Tetragonal Na2Li2Ba3SrH12 from first principles

Na2Li2Ba3SrH12 was modelled from NaLiBa2H6 (Fm-3m; itself a randomly generated crystal) by replacing 25% of the Ba by Sr in an ordered pattern.

How was it computed?
PBE: plane-wave DFT (VASP), gave the structure
SevenNet-l3i5: machine-learned potential, relaxed for itself

Computing times, on virtual CPUs of a shared server
Method | k-points | One run
PBE (VASP) | 4×4×3 | not given
r2SCAN+D3(BJ) (GPAW) | 4×4×3 | 4.9 min on 2 CPUs
SevenNet-l3i5 | n/a | 1.3 s on 1 CPU
One run is the wall time to compute the 20-atom cell from scratch, at fixed geometry with those k-points, plus any analysis of its bands, orbitals and charges, which differs between methods.

What does the calculation predict?
Band gap (eV): PBE gives 1.85
Formation energy (eV/atom): PBE gives −0.410, SevenNet-l3i5 gives −0.398
Volume per atom (Å³): PBE gives 13.70, SevenNet-l3i5 gives 13.57
Harmonic-mean electron mass (m_e): PBE gives 0.401

In PBE the gap is direct in this ordered cell; the valence edge is mainly H s; the conduction edge is mainly Ba d. r2SCAN+D3(BJ) in the program GPAW disagrees on the band gap, giving 2.37 eV.

What is known of its stability?
At 0 K, SevenNet-l3i5 finds it unstable, with imaginary vibration at the zone centre (down to 282i cm⁻¹). Its PBE energy of mixing from NaLiBa2H6 and NaLiSr2H6 in the Fm-3m structure is +3 meV/atom.

Where are the atoms?
The crystal is tetragonal (P-4m2). Its primitive cell in extended XYZ format, in Å:
20
Lattice="0 -4.0928 -4.0928 0 -4.0928 4.0928 -8.1814 0 0" pbc="T T T"
H -4.131 -2.152 -0.027
H -8.142 -6.245 0.027
H -6.238 0 0
H -2.153 -4.093 0
H -4.131 -4.066 -1.941
H -8.142 -4.119 2.152
H -1.938 0 0
H -6.034 -4.093 0
H -4.131 -6.034 0.027
H -8.142 -1.941 -0.027
H -4.131 -4.119 1.941
H -8.142 -4.066 -2.152
Li -8.136 0 0
Li -4.136 -4.093 0
Na -4.11 0 0
Na -8.162 -4.093 0
Sr -6.136 -2.046 -2.046
Ba -2.045 -2.046 2.046
Ba -2.045 -2.046 -2.046
Ba -6.136 -2.046 2.046